Relaxed structures from a DFT study of a regular O atom near the interface of amorphous Al2O3 on amorphous InGa3Zn2O8

They can include metastable forms and reference structures, such as a clean host or a free molecule. Learned potentials proposed many of the starting structures, and made any amorphous part.

A reaction's end (Al52Ga30HIn10O158Zn20, charge +1), relaxed in r2SCAN:
271
Lattice="11 0 0 0 11 0 0 0 25.3497" pbc="T T T"
O 7.937 9.459 0.12
Ga 8.394 3.893 0.252
O 0.277 9.923 0.27
In 2.454 3.896 0.44
Zn 7.651 0.362 0.748
Zn 3.578 0.658 0.678
Ga 9.594 9.088 0.91
Ga 5.415 4.885 0.961
O 3.695 5.529 1.034
Ga 3.316 7.377 1.044
O 5.551 7.975 0.95
O 5.763 3.038 1.217
O 8.98 5.423 1.197
O 1.457 7.748 1.199
H 5.251 8.871 1.186
In 10.975 6.188 1.251
O 8.963 2.763 1.609
O 2.993 2.29 1.668
Zn 10.909 2.851 1.717
O 3.324 10.044 1.71
O 0.352 0.968 1.769
Zn 1.428 9.784 1.898
O 8.978 10.529 2.149
O 6.277 0.254 2.156
O 0.839 4.436 2.28
O 9.838 7.792 2.312
Ga 6.003 1.968 2.666
O 5.92 5.523 2.666
Zn 8.304 6.361 2.792
O 3.833 7.748 2.83
Ga 10.27 0.362 3.184
O 7.262 7.914 3.231
Zn 8.693 3.586 3.307
Ga 5.572 7.289 3.336
Ga 2.804 2 3.453
Ga 3.793 9.808 3.478
In 7.296 9.947 3.495
O 0.37 9.819 3.596
O 0.922 6.683 3.838
O 7.259 2.378 3.94
O 4.631 2.507 3.87
Zn 4.8 4.573 3.932
Ga 10.697 8.056 3.945
O 2.814 0.311 4.082
Ga 1.258 4.778 4.062
O 9.977 1.863 4.274
O 8.676 5.168 4.305
Zn 2.745 7.102 4.423
O 5.394 9.688 4.361
O 1.722 2.915 4.567
O 3.092 5.166 4.663
O 8.676 10.655 4.925
O 2.925 8.904 5.071
Zn 1.575 10.344 5.147
Ga 8.287 1.48 5.241
O 5.098 7.171 5.161
Ga 5.473 2.415 5.581
O 5.899 4.232 5.599
O 10.017 7.972 5.616
O 0.503 4.681 5.804
Zn 10.675 2.899 5.883
Ga 4.618 8.824 5.993
O 6.626 1.089 6.11
In 7.803 4.964 6.235
Zn 4.786 5.825 6.435
O 8.734 2.827 6.515
In 2.417 3.846 6.532
Zn 10.742 6.316 6.589
O 4.027 2.425 6.733
In 9.111 9.536 6.704
O 0.514 10.284 6.689
O 4.529 10.43 6.982
O 7.065 9.128 7.172
O 0.941 2.444 7.44
O 1.37 7.044 7.395
Ga 6.302 10.779 7.442
O 9.204 5.696 7.493
O 6.309 5.982 7.644
Ga 0.855 8.718 7.749
Zn 1.47 0.561 7.783
O 3.613 5.072 7.75
O 4.214 8.03 7.799
O 8.813 0.21 8.105
O 10.119 8.777 8.444
Ga 4.424 1.919 8.452
In 8.038 2.207 8.514
O 6.115 1.188 8.698
Zn 2.87 6.687 8.704
Ga 3.847 9.781 8.669
In 6.183 7.806 8.773
O 3.138 0.727 8.885
O 2.01 9.534 8.874
Ga 5.462 4.817 8.968
O 7.138 3.996 9.096
Ga 0.375 2.737 9.217
Zn 8.786 5.126 9.276
O 9.658 3.219 9.543
O 5.522 9.735 9.565
O 0.246 0.867 9.699
O 4.5 3.293 9.663
O 1.615 3.96 9.816
Ga 9.576 10.946 9.812
Ga 9.513 7.899 9.927
O 4.871 6.294 9.963
O 7.787 7.311 9.971
Zn 1.91 0.043 10.367
O 10.066 6.224 10.39
Zn 6.293 0.258 10.568
O 8.202 1.026 10.572
O 2.096 6.932 10.594
Ga 3.081 3.352 10.823
O 9.806 9.477 10.977
In 0.754 5.396 11.199
O 3.029 9.798 11.278
O 2.447 1.748 11.488
In 9.164 2.613 11.685
Zn 7.864 6.318 11.74
Ga 4.459 6.365 11.768
Ga 2.208 8.296 11.867
O 5.314 1.039 12.05
O 3.538 4.68 12.036
O 0.011 3.538 12.067
O 8.202 4.466 12.133
O 6.097 6.913 12.409
Zn 3.677 0.168 12.505
O 10.29 1.051 12.796
Ga 1.063 1.556 12.761
Ga 9.872 9.126 12.841
O 3.504 7.482 12.954
O 8.523 7.851 12.958
O 0.649 8.349 12.976
O 0.683 5.663 13.295
Ga 6.191 1.876 13.396
O 1.968 0.053 13.461
Ga 6.763 8.254 13.532
O 8.037 2.121 13.616
O 5.992 3.687 13.669
Al 0.173 4.078 13.847
Zn 4.108 4.134 13.763
Al 7.835 4.104 13.825
O 6.587 10.05 13.765
O 1.389 2.79 14.026
Al 0.734 7.09 14.267
O 9.728 10.035 14.435
Ga 9.46 0.952 14.57
O 9.547 4.041 14.583
O 7.514 5.621 14.787
Al 3.769 7.521 14.79
O 4.22 5.721 14.997
O 5.534 1.374 15.108
O 5.787 7.631 15.082
O 3.41 9.323 15.072
Al 2.038 10.488 15.104
O 2.123 6.846 15.27
O 10.366 7.303 15.324
Al 6.501 10.859 15.301
O 3.324 3.449 15.508
Al 5.893 5.804 15.612
Al 8.806 6.51 15.71
Al 1.524 2.526 15.799
O 0.854 4.316 15.842
Al 2.558 5.159 15.844
O 8.092 0.39 15.904
O 10.578 1.923 15.871
Al 9.985 9.014 15.943
O 2.341 0.96 16.025
O 0.726 9.671 16.017
O 8.298 8.229 16.076
Al 4.836 2.718 16.151
Al 9.872 3.593 16.366
O 5.864 4.145 16.474
O 5.782 9.828 16.513
Al 6.626 8.229 16.722
Al 4.114 9.379 16.714
O 8.171 2.905 16.945
O 9.061 5.213 16.93
O 4.125 7.671 17.021
O 6.743 6.388 17.173
Al 7.383 4.452 17.358
Al 8.059 1.243 17.457
O 2.658 5.322 17.594
O 4.397 1.976 17.651
Al 1.224 9.646 17.745
O 2.981 10.218 17.653
O 1.644 2.592 17.75
Al 2.776 1.05 17.889
Al 2.949 6.994 18.14
O 10.276 9.145 18.079
O 10.428 3.502 18.186
O 1.489 7.983 18.225
O 6.626 0.669 18.321
Al 1.302 4.355 18.352
O 9.459 0.85 18.469
Al 0.025 1.831 18.512
O 6.93 8.564 18.45
O 0.996 0.233 18.564
O 0.235 5.752 18.626
Al 9.562 5.085 18.938
Al 7.343 6.864 18.917
Al 10.847 7.468 18.942
O 7.608 4.798 19.088
O 9.091 6.896 19.067
Al 5.219 1.609 19.202
Al 6.472 10.103 19.337
Al 9.553 10.276 19.318
O 3.474 0.984 19.658
O 4.834 9.382 19.677
O 3.543 6.818 19.776
O 2.019 4.25 20.078
O 6.047 6.458 20.073
O 0.581 1.925 20.229
O 6.014 2.969 20.16
O 8.049 10.108 20.196
Al 1.091 0.172 20.452
Al 6.254 4.746 20.545
O 5.798 0.505 20.607
Al 5.009 7.851 20.632
O 2.216 9.755 20.6
Al 3.874 10.527 20.643
O 9.853 4.739 20.671
O 0.266 7.543 20.672
O 10.537 10.351 20.75
Al 3.031 5.527 20.842
Al 1.399 3.049 21.25
Al 6.664 1.846 21.469
O 4.473 4.711 21.517
Al 0.108 5.868 21.506
Al 1.821 8.163 21.526
O 6.387 8.531 21.621
O 1.857 6.262 21.926
O 3.702 8.122 21.915
Al 7.708 9.582 21.852
O 8.329 2.404 21.972
O 7.248 4.932 22.095
Al 8.957 4.262 22.156
O 1.097 0.436 22.253
O 2.772 2.494 22.3
O 0.467 3.977 22.388
O 3.982 10.961 22.445
Al 10.72 10.204 22.565
Al 4.219 3.425 22.709
O 9.191 9.078 22.7
O 7.209 0.144 22.789
O 9.857 6.052 22.762
O 5.688 2.432 22.854
Al 2.56 0.844 23.039
O 0.906 8.857 23.027
Al 8.533 1.378 23.435
Al 5.465 10.898 23.442
Al 6.674 5.795 23.547
Al 9.35 7.504 23.539
Al 4.28 7.989 23.537
O 10.037 0.508 23.859
O 5.181 6.554 23.866
O 9.311 3.799 23.959
O 5.48 9.249 24.031
Al 0.079 3.992 24.065
O 7.707 7.125 24.123
O 4.156 3.535 24.485
O 2.142 0.578 24.696
O 2.942 8.105 24.675
Al 5.773 2.519 24.759
Al 1.111 8.43 24.775
O 5.132 0.849 24.882
O 7.581 1.906 24.851
O 6.705 4.578 24.913
Al 6.691 8.342 24.934
O 0.967 5.195 24.983
O 10.355 7.717 24.982
O 0.546 2.624 25.1
Al 0.43 0.773 25.22

A reaction's end (Al52Ga30HIn10O158Zn20, charge +1), relaxed in r2SCAN:
271
Lattice="11 0 0 0 11 0 0 0 25.3497" pbc="T T T"
O 7.892 9.18 0.092
Ga 8.355 3.883 0.174
O 0.245 9.877 0.24
In 2.529 3.922 0.443
Zn 3.571 0.712 0.689
Ga 9.622 9.024 0.941
Ga 5.564 5.221 1.03
O 5.92 7.129 1.022
Zn 7.984 0.985 1.118
O 3.697 5.516 1.134
Ga 3.22 7.324 1.074
O 5.729 3.216 1.22
O 1.394 7.713 1.218
O 8.918 5.328 1.268
In 10.929 6.127 1.263
O 8.963 2.708 1.558
O 2.931 2.314 1.704
Zn 10.968 2.792 1.747
O 3.249 10.111 1.691
O 0.303 0.892 1.775
Zn 1.379 9.91 1.893
O 6.389 0.469 2.149
O 8.97 10.512 2.056
O 9.82 7.75 2.333
O 0.726 4.431 2.362
Ga 5.94 2.15 2.669
O 3.886 7.83 2.744
Zn 8.263 6.41 2.829
O 5.989 5.433 2.891
Ga 10.212 0.307 3.25
Zn 8.704 3.701 3.217
Ga 5.62 7.273 3.167
O 7.276 7.997 3.31
Ga 3.769 9.841 3.424
In 7.218 10.028 3.438
Ga 2.766 2.029 3.494
O 0.334 9.798 3.603
O 4.588 2.534 3.924
O 7.269 2.532 3.9
O 0.969 6.707 3.866
Zn 4.752 4.595 4.024
Ga 10.71 8.03 3.959
O 2.756 0.33 4.068
Ga 1.222 4.811 4.112
O 9.987 1.909 4.216
O 8.758 5.228 4.315
O 5.351 9.837 4.343
Zn 2.828 7.118 4.376
O 1.688 2.939 4.616
O 3.058 5.18 4.717
O 8.703 10.733 4.809
O 2.911 8.931 5.022
O 5.044 7.232 5.066
Zn 1.559 10.343 5.144
Ga 8.279 1.58 5.162
Ga 5.439 2.442 5.624
O 10.04 8.009 5.639
O 5.888 4.239 5.697
Zn 10.712 2.895 5.852
O 0.498 4.711 5.862
Ga 4.61 8.88 5.926
O 6.64 1.124 6.046
In 7.814 4.985 6.208
Zn 4.81 5.94 6.419
O 8.753 2.868 6.48
In 2.417 3.894 6.575
Zn 10.733 6.34 6.624
In 9.127 9.609 6.646
O 0.503 10.316 6.69
O 3.993 2.43 6.765
O 4.529 10.469 6.957
O 7.091 9.185 7.137
O 0.947 2.457 7.446
Ga 6.307 10.824 7.375
O 9.173 5.753 7.498
O 1.335 7.07 7.473
O 6.325 6.051 7.63
O 3.661 5.122 7.747
Zn 1.496 0.586 7.78
O 4.221 8.067 7.754
Ga 0.831 8.756 7.766
O 8.838 0.267 8.04
Ga 4.435 1.941 8.478
In 8.044 2.235 8.463
O 10.094 8.892 8.478
Ga 3.857 9.809 8.638
O 6.13 1.202 8.661
Zn 2.898 6.738 8.702
In 6.197 7.852 8.749
O 3.157 0.743 8.912
Ga 5.442 4.86 8.918
O 2.018 9.574 8.856
O 7.118 4.017 9.053
Ga 0.366 2.75 9.215
Zn 8.764 5.142 9.259
O 9.642 3.233 9.518
O 5.51 9.743 9.563
O 0.25 0.88 9.697
O 4.509 3.324 9.671
Ga 9.599 10.914 9.739
O 1.627 3.976 9.787
O 4.862 6.332 9.945
Ga 9.503 7.924 9.923
O 7.777 7.348 9.981
Zn 1.909 0.063 10.372
O 10.058 6.244 10.367
Zn 6.313 0.254 10.54
O 8.219 0.993 10.529
O 2.101 6.968 10.593
Ga 3.083 3.375 10.818
O 9.819 9.488 10.987
In 0.765 5.432 11.143
O 3.009 9.819 11.296
O 2.454 1.782 11.518
In 9.143 2.575 11.643
Zn 7.875 6.313 11.73
Ga 4.469 6.379 11.751
Ga 2.214 8.31 11.886
O 5.33 1.038 12.026
O 0.005 3.53 11.958
O 3.529 4.704 12.033
O 8.243 4.46 12.135
O 6.11 6.893 12.409
Zn 3.691 0.183 12.5
O 10.307 1.093 12.82
Ga 1.087 1.578 12.799
Ga 9.877 9.118 12.838
O 3.519 7.486 12.953
O 8.534 7.839 12.957
O 0.659 8.345 12.996
O 0.628 5.656 13.265
Ga 6.192 1.878 13.378
O 1.985 0.085 13.483
Ga 6.773 8.246 13.523
O 8.039 2.119 13.604
O 6.001 3.69 13.642
Al 0.073 4.061 13.672
O 6.596 10.043 13.749
Al 7.841 4.093 13.818
Zn 4.122 4.151 13.752
O 1.306 2.866 14.066
Al 0.727 7.064 14.266
O 9.739 10.032 14.428
Ga 9.468 0.948 14.576
O 9.57 4.027 14.589
O 7.53 5.607 14.784
Al 3.772 7.507 14.787
O 4.239 5.716 15.003
O 5.539 1.371 15.089
O 5.798 7.627 15.072
O 3.394 9.307 15.066
Al 2.033 10.484 15.114
O 2.126 6.797 15.25
O 10.37 7.288 15.334
Al 6.509 10.857 15.283
O 3.329 3.437 15.488
Al 5.911 5.801 15.608
Al 8.806 6.502 15.723
Al 1.497 2.516 15.835
O 8.098 0.378 15.899
O 10.579 1.9 15.888
Al 2.594 5.139 15.875
Al 9.989 9.006 15.938
O 2.339 0.958 16.027
O 0.722 9.667 16.029
Al 4.836 2.705 16.143
O 0.903 4.285 16.124
O 8.304 8.227 16.071
Al 9.897 3.573 16.384
O 5.872 4.133 16.462
O 5.782 9.831 16.493
Al 6.626 8.234 16.711
Al 4.116 9.382 16.697
O 8.175 2.876 16.941
O 9.063 5.188 16.926
O 4.145 7.676 17.012
O 6.756 6.39 17.162
Al 7.392 4.423 17.346
Al 8.074 1.216 17.464
O 4.406 1.951 17.64
O 2.74 5.324 17.619
O 2.985 10.205 17.65
O 1.648 2.525 17.804
Al 1.225 9.629 17.757
Al 2.785 1.028 17.908
Al 2.985 6.998 18.148
O 10.28 9.115 18.095
O 10.404 3.456 18.208
Al 1.284 4.347 18.215
O 1.51 7.966 18.218
O 6.638 0.641 18.329
O 6.946 8.574 18.437
O 9.453 0.802 18.497
O 0.995 0.19 18.605
Al 0.027 1.798 18.554
O 0.229 5.737 18.574
Al 9.573 5.059 18.928
Al 7.356 6.869 18.899
Al 10.86 7.442 18.926
O 7.602 4.791 19.07
O 9.098 6.873 19.073
Al 5.23 1.582 19.192
Al 9.543 10.226 19.35
Al 6.49 10.1 19.354
O 3.523 0.947 19.664
O 4.872 9.378 19.733
O 3.567 6.833 19.79
O 1.989 4.25 20.036
O 5.995 2.982 20.103
O 6.075 6.484 20.078
O 0.564 1.873 20.271
O 8.041 10.037 20.252
Al 1.076 0.128 20.492
Al 6.261 4.749 20.483
O 5.849 0.523 20.643
O 9.891 4.683 20.648
O 0.296 7.505 20.649
O 2.234 9.746 20.632
Al 5.008 7.84 20.678
Al 3.898 10.513 20.698
Al 3.026 5.504 20.796
O 10.528 10.295 20.783
Al 1.407 3.039 21.213
Al 6.629 1.928 21.445
O 4.475 4.709 21.483
Al 0.154 5.819 21.474
Al 1.822 8.133 21.534
O 6.322 8.514 21.757
O 1.884 6.233 21.917
O 3.681 8.122 21.939
Al 7.671 9.54 21.913
O 8.313 2.334 21.973
O 7.274 4.877 22.007
Al 8.992 4.242 22.133
O 2.78 2.424 22.228
O 1.088 0.372 22.303
O 0.512 3.95 22.394
O 4.021 10.91 22.518
Al 10.71 10.155 22.595
Al 4.189 3.402 22.654
O 9.9 6.021 22.707
O 5.696 2.496 22.837
O 9.169 9.046 22.762
O 7.205 0.007 22.981
O 0.882 8.79 23.041
Al 2.569 0.811 23.056
Al 8.472 1.326 23.447
Al 6.673 5.716 23.442
Al 9.367 7.429 23.522
Al 4.25 8.01 23.557
Al 5.461 10.826 23.62
O 5.269 6.637 23.83
O 9.979 0.462 23.89
O 9.334 3.829 23.927
O 7.746 6.987 24.028
Al 0.103 3.952 24.069
O 5.415 9.187 24.291
O 4.078 3.558 24.405
H 8.051 9.707 24.639
O 2.123 0.57 24.711
O 2.91 8.021 24.694
O 7.574 2.004 24.835
Al 5.73 2.657 24.766
O 6.665 4.538 24.816
Al 1.086 8.369 24.793
O 5.092 0.966 24.895
O 0.971 5.149 25.02
O 10.333 7.643 24.996
Al 6.531 7.939 24.952
O 0.493 2.58 25.116
Al 0.403 0.747 25.205

A reaction's end (Al52Ga30HIn10O158Zn20, charge +1), relaxed in HSE06:
271
Lattice="11 0 0 0 11 0 0 0 25.3497" pbc="T T T"
Ga 8.387 3.956 0.229
O 7.89 9.356 0.214
O 0.281 9.896 0.268
In 2.544 3.915 0.359
Zn 7.588 0.318 0.697
Zn 3.542 0.745 0.673
O 5.649 7.202 0.72
Ga 9.601 9.078 0.934
Ga 5.554 5.265 0.977
Ga 3.405 7.33 0.989
O 3.695 5.477 1.076
O 8.932 5.511 1.137
O 5.777 3.211 1.248
In 10.975 6.188 1.239
O 1.512 7.716 1.159
O 9.002 2.859 1.581
O 0.351 0.987 1.725
O 2.965 2.35 1.662
Zn 10.957 2.879 1.653
O 3.334 10.102 1.664
Zn 1.461 9.742 1.872
O 8.989 10.55 2.126
O 6.296 0.354 2.162
O 0.736 4.492 2.339
O 9.882 7.795 2.327
Ga 6.052 2.085 2.638
O 3.931 7.821 2.74
O 5.979 5.533 2.802
Zn 8.31 6.411 2.793
Ga 10.292 0.391 3.135
O 7.255 8.01 3.094
Zn 8.722 3.641 3.289
Ga 5.616 7.312 3.331
Ga 3.855 9.868 3.411
Ga 2.831 2.043 3.452
In 7.295 10.017 3.466
O 0.385 9.847 3.569
O 7.297 2.436 3.934
O 4.657 2.53 3.869
Zn 4.788 4.575 3.929
O 0.963 6.741 3.877
O 2.838 0.344 4.036
Ga 10.727 8.092 3.958
Ga 1.265 4.831 4.075
O 10.005 1.853 4.27
O 8.695 5.222 4.302
Zn 2.812 7.143 4.313
O 5.418 9.756 4.355
O 1.763 2.964 4.572
O 3.106 5.215 4.659
O 8.64 10.677 4.935
O 2.964 8.937 4.991
O 5.126 7.228 5.144
Zn 1.611 10.354 5.106
Ga 8.306 1.513 5.219
Ga 5.47 2.447 5.585
O 5.904 4.251 5.627
O 10.036 8.03 5.626
O 0.524 4.708 5.813
Zn 10.695 2.922 5.876
Ga 4.612 8.867 5.955
O 6.64 1.148 6.112
In 7.806 4.973 6.208
Zn 4.804 5.875 6.42
O 8.752 2.853 6.497
In 2.431 3.874 6.526
Zn 10.749 6.346 6.59
O 4.031 2.443 6.743
In 9.105 9.569 6.698
O 0.601 10.31 6.691
O 4.535 10.453 6.974
O 7.085 9.173 7.212
Ga 6.305 10.817 7.396
O 0.954 2.488 7.451
O 9.187 5.725 7.46
O 1.326 7.082 7.474
O 6.31 6.013 7.649
O 3.621 5.098 7.73
Zn 1.494 0.617 7.779
O 4.223 8.055 7.762
Ga 0.86 8.773 7.784
O 8.849 0.257 8.079
Ga 4.436 1.929 8.456
In 8.039 2.217 8.484
O 10.113 8.868 8.472
Ga 3.859 9.789 8.65
O 6.12 1.178 8.697
Zn 2.877 6.715 8.693
In 6.176 7.826 8.77
O 3.149 0.738 8.891
Ga 5.451 4.838 8.945
O 2.044 9.523 8.924
O 7.123 3.994 9.061
Ga 0.367 2.752 9.227
Zn 8.781 5.133 9.232
O 9.642 3.218 9.525
O 5.485 9.714 9.601
O 0.26 0.88 9.695
O 4.487 3.31 9.653
O 1.613 3.966 9.836
Ga 9.6 10.94 9.779
Ga 9.497 7.919 9.917
O 4.86 6.306 9.957
O 7.781 7.316 9.965
Zn 1.931 0.059 10.376
O 10.069 6.245 10.353
Zn 6.29 0.248 10.567
O 8.219 1.006 10.56
O 2.122 6.929 10.635
Ga 3.082 3.36 10.831
O 9.797 9.481 10.987
In 0.745 5.426 11.163
O 2.98 9.815 11.361
O 2.443 1.774 11.541
In 9.132 2.588 11.664
Zn 7.843 6.314 11.742
Ga 4.438 6.368 11.758
Ga 2.205 8.29 11.91
O 10.978 3.539 11.98
O 3.559 4.674 12.046
O 5.326 1.029 12.07
O 8.222 4.457 12.157
O 6.079 6.909 12.406
Zn 3.684 0.164 12.549
O 10.305 1.111 12.842
Ga 1.088 1.571 12.834
Ga 9.86 9.096 12.84
O 3.5 7.463 12.983
O 8.501 7.846 12.958
O 0.636 8.322 13.001
O 0.618 5.643 13.279
Ga 6.191 1.87 13.415
O 1.977 0.094 13.536
Ga 6.742 8.242 13.533
O 8.034 2.114 13.62
O 6.001 3.678 13.684
Al 0.054 4.053 13.691
Zn 4.126 4.149 13.779
Al 7.831 4.087 13.84
O 6.568 10.034 13.78
O 1.288 2.868 14.093
Al 0.712 7.048 14.277
O 9.732 10.027 14.422
Ga 9.456 0.949 14.583
O 9.556 4.025 14.611
O 7.518 5.601 14.804
Al 3.749 7.491 14.818
O 4.224 5.707 15.034
O 5.529 1.365 15.121
O 5.787 7.613 15.088
O 3.369 9.293 15.089
Al 2.015 10.478 15.158
O 2.104 6.776 15.265
O 10.345 7.279 15.329
Al 6.492 10.846 15.309
O 3.318 3.43 15.511
Al 5.898 5.79 15.627
Al 8.785 6.496 15.747
O 8.087 0.372 15.902
O 10.559 1.898 15.911
Al 1.479 2.515 15.861
Al 2.582 5.127 15.9
Al 9.976 8.995 15.916
O 2.318 0.957 16.059
O 8.296 8.225 16.09
O 0.697 9.654 16.056
Al 4.821 2.7 16.174
O 0.891 4.279 16.152
Al 9.879 3.568 16.402
O 5.859 4.127 16.486
O 5.759 9.813 16.507
Al 6.611 8.221 16.717
Al 4.094 9.364 16.715
O 9.047 5.181 16.942
O 8.161 2.872 16.963
O 4.118 7.66 17.019
O 6.746 6.382 17.171
Al 7.38 4.418 17.36
Al 8.062 1.208 17.465
O 2.722 5.317 17.64
O 4.39 1.948 17.671
O 2.957 10.193 17.658
O 1.629 2.524 17.822
Al 1.197 9.614 17.79
Al 2.766 1.021 17.925
O 10.287 9.105 18.139
O 10.383 3.458 18.225
Al 1.259 4.345 18.221
Al 2.977 6.984 18.173
O 6.626 0.62 18.317
O 1.506 7.953 18.258
O 6.912 8.552 18.441
O 9.428 0.79 18.51
Al 0.003 1.798 18.55
O 0.972 0.2 18.606
O 0.211 5.737 18.584
Al 9.558 5.07 18.939
Al 7.345 6.857 18.909
Al 10.844 7.436 18.949
O 7.579 4.81 19.08
O 9.085 6.875 19.065
Al 5.228 1.552 19.209
Al 6.475 10.087 19.351
Al 9.513 10.209 19.359
O 3.529 0.902 19.674
O 4.861 9.363 19.729
O 3.605 6.795 19.8
O 1.962 4.25 20.038
O 6.061 2.954 20.089
O 6.114 6.504 20.151
O 8.017 9.961 20.246
O 0.534 1.885 20.271
Al 1.011 0.14 20.483
Al 6.256 4.741 20.505
O 5.911 0.504 20.63
O 2.129 9.727 20.576
O 9.855 4.724 20.666
O 0.249 7.492 20.68
Al 5.011 7.841 20.7
Al 3.788 10.417 20.667
Al 3.03 5.473 20.795
O 10.471 10.324 20.798
Al 1.374 3.054 21.208
Al 6.757 1.892 21.363
O 4.472 4.583 21.397
Al 0.131 5.82 21.506
Al 1.777 8.134 21.528
O 1.89 6.244 21.899
O 3.631 8.242 21.877
O 6.235 8.597 21.869
Al 7.657 9.557 21.939
O 8.366 2.39 21.967
O 7.25 4.852 22.052
O 2.734 2.445 22.244
Al 8.979 4.262 22.155
O 1.056 0.37 22.279
O 0.482 3.989 22.376
O 3.962 10.955 22.441
Al 4.221 3.321 22.611
Al 10.679 10.159 22.604
O 9.166 9.04 22.738
O 5.651 2.217 22.767
O 9.864 6.014 22.763
O 7.267 0.114 22.863
Al 2.517 0.819 23.023
O 0.88 8.807 23.037
Al 5.494 0.311 23.275
Al 6.634 5.768 23.444
O 5.092 6.458 23.445
Al 4.292 7.962 23.443
Al 8.542 1.401 23.462
Al 9.346 7.461 23.548
O 10.018 0.49 23.893
O 9.325 3.763 23.948
O 7.671 7.088 24.036
Al 0.094 3.973 24.055
O 5.396 9.269 24.302
O 4.163 3.487 24.365
O 2.996 8.086 24.641
O 2.138 0.554 24.682
O 6.677 4.569 24.828
Al 1.129 8.399 24.778
O 5.134 0.915 24.897
O 7.555 1.928 24.854
Al 5.771 2.642 24.859
O 0.976 5.16 24.996
O 10.35 7.695 24.99
O 0.583 2.604 25.054
Al 6.72 8.157 25.084
H 4.872 9.598 25.05
Al 0.428 0.758 25.21
